Relaxed structures: Fm-3m CaF2(111) on P4/nmm BiOCl(001)

6 cells of CaF2(111) on 5 of BiOCl(001), with [10-1] along [100]; the film is strained by +1.5% and −2.4% in the plane and +0.6% along its normal. The learned potential PET-MAD placed the film on the substrate, for up to three pairs of terminations. DFT then relaxed up to 6 Å on each side of the interface, with the rest of the substrate held and the rest of the film rigid, and the same atoms of each slab alone.

The interface (30 Bi, 36 Ca, 30 Cl, 72 F and 30 O atoms), relaxed in r2SCAN+rVV10:
198
Lattice="3.8929 0 0 0 19.4646 0 0 0 53.76" pbc="T T F"
Cl 1.946 0.004 6.96
Cl 1.946 3.897 6.96
Cl 1.946 7.79 6.96
Cl 1.946 11.683 6.96
Cl 1.946 15.576 6.96
Bi 3.888 1.946 8.335
Bi 3.888 5.839 8.335
Bi 3.888 9.732 8.335
Bi 3.888 13.625 8.335
Bi 3.888 17.518 8.335
O 3.892 0.004 9.59
O 1.945 1.949 9.588
O 3.892 3.897 9.59
O 1.945 5.842 9.588
O 3.892 7.79 9.59
O 1.945 9.735 9.588
O 3.892 11.683 9.59
O 1.945 13.627 9.588
O 3.892 15.576 9.59
O 1.945 17.52 9.588
Bi 1.944 0.005 10.838
Bi 1.944 3.897 10.838
Bi 1.944 7.79 10.838
Bi 1.944 11.683 10.838
Bi 1.944 15.576 10.838
Cl 0 1.946 12.178
Cl 0 5.839 12.178
Cl 0 9.732 12.178
Cl 0 13.625 12.178
Cl 0 17.518 12.178
Cl 1.946 0 14.352
Cl 1.946 3.893 14.352
Cl 1.946 7.786 14.352
Cl 1.946 11.679 14.352
Cl 1.946 15.572 14.352
Bi 0 1.946 15.683
Bi 0 5.839 15.683
Bi 0 9.732 15.683
Bi 0 13.625 15.683
Bi 0 17.518 15.683
O 0 0 16.941
O 1.946 1.946 16.941
O 0 3.893 16.941
O 1.946 5.839 16.941
O 0 7.786 16.941
O 1.946 9.732 16.941
O 0 11.679 16.941
O 1.946 13.625 16.941
O 0 15.572 16.941
O 1.946 17.518 16.941
Bi 1.946 0 18.199
Bi 1.946 3.893 18.199
Bi 1.946 7.786 18.199
Bi 1.946 11.679 18.199
Bi 1.946 15.572 18.199
Cl 0 1.946 19.529
Cl 0 5.839 19.529
Cl 0 9.732 19.529
Cl 0 13.625 19.529
Cl 0 17.518 19.529
Cl 1.946 0 21.704
Cl 1.946 3.893 21.704
Cl 1.946 7.786 21.704
Cl 1.946 11.679 21.704
Cl 1.946 15.572 21.704
Bi 3.89 1.957 23.022
Bi 3.892 5.858 23.038
Bi 3.889 9.731 23.043
Bi 3.889 13.609 23.034
Bi 3.89 17.507 23.028
O 3.892 0.004 24.281
O 1.956 1.952 24.279
O 0 3.897 24.283
O 1.937 5.848 24.285
O 3.888 7.793 24.289
O 1.947 9.736 24.292
O 3.892 11.674 24.293
O 1.946 13.614 24.285
O 3.888 15.561 24.278
O 1.936 17.515 24.278
Bi 1.937 0.002 25.513
Bi 1.94 3.898 25.524
Bi 1.917 11.678 25.546
Bi 1.962 15.564 25.529
Bi 1.965 7.792 25.555
Cl 3.825 17.48 26.846
Cl 0.087 1.978 26.876
Cl 3.818 5.892 26.875
Cl 0.026 9.72 26.906
Cl 0.022 13.593 26.89
F 2.68 8.165 29.345
F 0.839 11.502 29.385
F 2.69 14.771 29.437
F 2.682 1.679 29.53
F 0.848 4.895 29.482
F 0.838 17.983 29.573
Ca 0.775 9.296 30.15
Ca 2.756 6.024 30.217
Ca 2.753 12.569 30.203
Ca 0.773 2.771 30.288
Ca 0.777 15.804 30.278
Ca 2.75 19.023 30.341
F 0.781 7.128 30.992
F 2.744 10.361 30.96
F 0.784 13.621 31.023
F 0.778 0.631 31.121
F 2.749 3.862 31.063
F 2.745 16.842 31.093
F 0.792 9.336 32.523
F 2.735 12.562 32.545
F 0.794 2.847 32.617
F 2.734 6.096 32.557
F 0.792 15.802 32.608
F 2.732 19.052 32.645
Ca 0.789 7.167 33.348
Ca 2.737 10.394 33.337
Ca 0.788 0.672 33.414
Ca 2.737 3.924 33.381
Ca 0.79 13.629 33.369
Ca 2.736 16.875 33.404
F 2.736 1.749 34.185
F 0.79 5.006 34.166
F 2.736 8.236 34.151
F 0.79 11.459 34.153
F 2.736 14.69 34.171
F 0.788 17.948 34.187
F 0.79 0.702 35.726
F 2.736 3.946 35.726
F 0.79 7.191 35.726
F 2.736 10.435 35.726
F 0.79 13.679 35.726
F 2.736 16.923 35.726
Ca 2.736 1.768 36.522
Ca 0.789 5.013 36.522
Ca 2.736 8.257 36.522
Ca 0.789 11.501 36.522
Ca 2.736 14.745 36.522
Ca 0.789 17.989 36.522
F 0.789 2.835 37.316
F 2.736 6.079 37.316
F 0.789 9.323 37.316
F 2.736 12.567 37.316
F 0.789 15.811 37.316
F 2.736 19.055 37.316
F 2.736 1.784 38.879
F 0.79 5.028 38.879
F 2.736 8.272 38.879
F 0.79 11.516 38.879
F 2.736 14.76 38.879
F 0.79 18.004 38.879
Ca 0.789 2.85 39.674
Ca 2.736 6.094 39.674
Ca 0.789 9.338 39.674
Ca 2.736 12.582 39.674
Ca 0.789 15.826 39.674
Ca 2.736 19.07 39.674
F 0.789 0.672 40.469
F 2.736 3.916 40.469
F 0.789 7.16 40.469
F 2.736 10.404 40.469
F 0.789 13.648 40.469
F 2.736 16.892 40.469
F 0.79 2.888 42.035
F 2.736 6.133 42.035
F 0.79 9.377 42.035
F 2.736 12.621 42.035
F 0.79 15.865 42.035
F 2.736 19.109 42.035
Ca 0.786 0.716 42.835
Ca 2.733 3.96 42.835
Ca 0.786 7.204 42.835
Ca 2.733 10.448 42.835
Ca 0.786 13.692 42.835
Ca 2.733 16.936 42.835
F 2.737 1.785 43.628
F 0.79 5.029 43.628
F 2.737 8.274 43.628
F 0.79 11.518 43.628
F 2.737 14.762 43.628
F 0.79 18.006 43.628
F 0.796 0.753 45.169
F 2.742 3.998 45.169
F 0.796 7.242 45.169
F 2.742 10.486 45.169
F 0.796 13.73 45.169
F 2.742 16.974 45.169
Ca 2.74 1.821 45.97
Ca 0.794 5.065 45.97
Ca 2.74 8.309 45.97
Ca 0.794 11.553 45.97
Ca 2.74 14.797 45.97
Ca 0.794 18.041 45.97
F 0.796 2.905 46.79
F 2.742 6.149 46.79
F 0.796 9.393 46.79
F 2.742 12.637 46.79
F 0.796 15.881 46.79
F 2.742 19.126 46.79

The strained slab of Fm-3m CaF2(111) alone (36 Ca and 72 F atoms), relaxed in r2SCAN+rVV10:
108
Lattice="3.8929 0 0 0 19.4646 0 0 0 30.72" pbc="T T F"
F 2.734 1.721 6.693
F 0.788 4.965 6.693
F 2.734 8.209 6.693
F 0.787 11.453 6.693
F 2.734 14.698 6.694
F 0.788 17.942 6.694
Ca 0.787 2.804 7.5
Ca 2.733 6.048 7.5
Ca 0.787 9.292 7.5
Ca 2.734 12.536 7.5
Ca 0.787 15.78 7.5
Ca 2.734 19.024 7.5
F 0.787 0.629 8.297
F 2.734 3.873 8.297
F 0.787 7.117 8.297
F 2.734 10.362 8.297
F 0.787 13.605 8.297
F 2.734 16.85 8.298
F 0.787 2.84 9.837
F 2.733 6.084 9.837
F 0.787 9.328 9.837
F 2.733 12.572 9.838
F 0.786 15.816 9.838
F 2.733 19.06 9.837
Ca 0.786 0.668 10.635
Ca 2.733 3.912 10.635
Ca 0.786 7.156 10.635
Ca 2.733 10.4 10.635
Ca 0.786 13.644 10.635
Ca 2.732 16.888 10.635
F 2.733 1.74 11.427
F 0.786 4.984 11.427
F 2.733 8.228 11.427
F 0.786 11.472 11.427
F 2.732 14.716 11.427
F 0.786 17.96 11.427
F 0.785 0.709 12.987
F 2.732 3.953 12.987
F 0.785 7.197 12.987
F 2.732 10.441 12.987
F 0.785 13.685 12.987
F 2.732 16.929 12.987
Ca 2.731 1.775 13.783
Ca 0.785 5.019 13.783
Ca 2.731 8.263 13.783
Ca 0.785 11.507 13.783
Ca 2.731 14.751 13.783
Ca 0.785 17.995 13.783
F 0.785 2.841 14.578
F 2.731 6.085 14.578
F 0.785 9.329 14.578
F 2.731 12.573 14.578
F 0.785 15.817 14.578
F 2.731 19.061 14.578
F 2.732 1.79 16.14
F 0.785 5.034 16.14
F 2.732 8.278 16.14
F 0.785 11.522 16.14
F 2.732 14.766 16.14
F 0.785 18.011 16.14
Ca 0.785 2.856 16.936
Ca 2.731 6.1 16.936
Ca 0.785 9.344 16.936
Ca 2.731 12.588 16.936
Ca 0.785 15.832 16.936
Ca 2.731 19.076 16.936
F 0.785 0.678 17.731
F 2.731 3.922 17.731
F 0.785 7.166 17.731
F 2.731 10.41 17.731
F 0.785 13.655 17.731
F 2.731 16.898 17.731
F 0.785 2.895 19.296
F 2.732 6.139 19.296
F 0.785 9.383 19.296
F 2.732 12.627 19.296
F 0.785 15.871 19.296
F 2.732 19.115 19.296
Ca 0.782 0.722 20.097
Ca 2.728 3.966 20.097
Ca 0.782 7.21 20.097
Ca 2.728 10.454 20.097
Ca 0.782 13.698 20.097
Ca 2.728 16.942 20.097
F 2.732 1.792 20.89
F 0.786 5.036 20.89
F 2.732 8.28 20.89
F 0.786 11.524 20.89
F 2.732 14.768 20.89
F 0.786 18.012 20.89
F 0.791 0.76 22.431
F 2.737 4.004 22.431
F 0.791 7.248 22.431
F 2.737 10.492 22.431
F 0.791 13.736 22.431
F 2.737 16.98 22.431
Ca 2.736 1.827 23.231
Ca 0.789 5.071 23.231
Ca 2.736 8.315 23.231
Ca 0.789 11.559 23.231
Ca 2.736 14.803 23.231
Ca 0.789 18.047 23.231
F 0.791 2.911 24.052
F 2.738 6.155 24.052
F 0.791 9.399 24.052
F 2.738 12.644 24.052
F 0.791 15.888 24.052
F 2.738 19.132 24.052
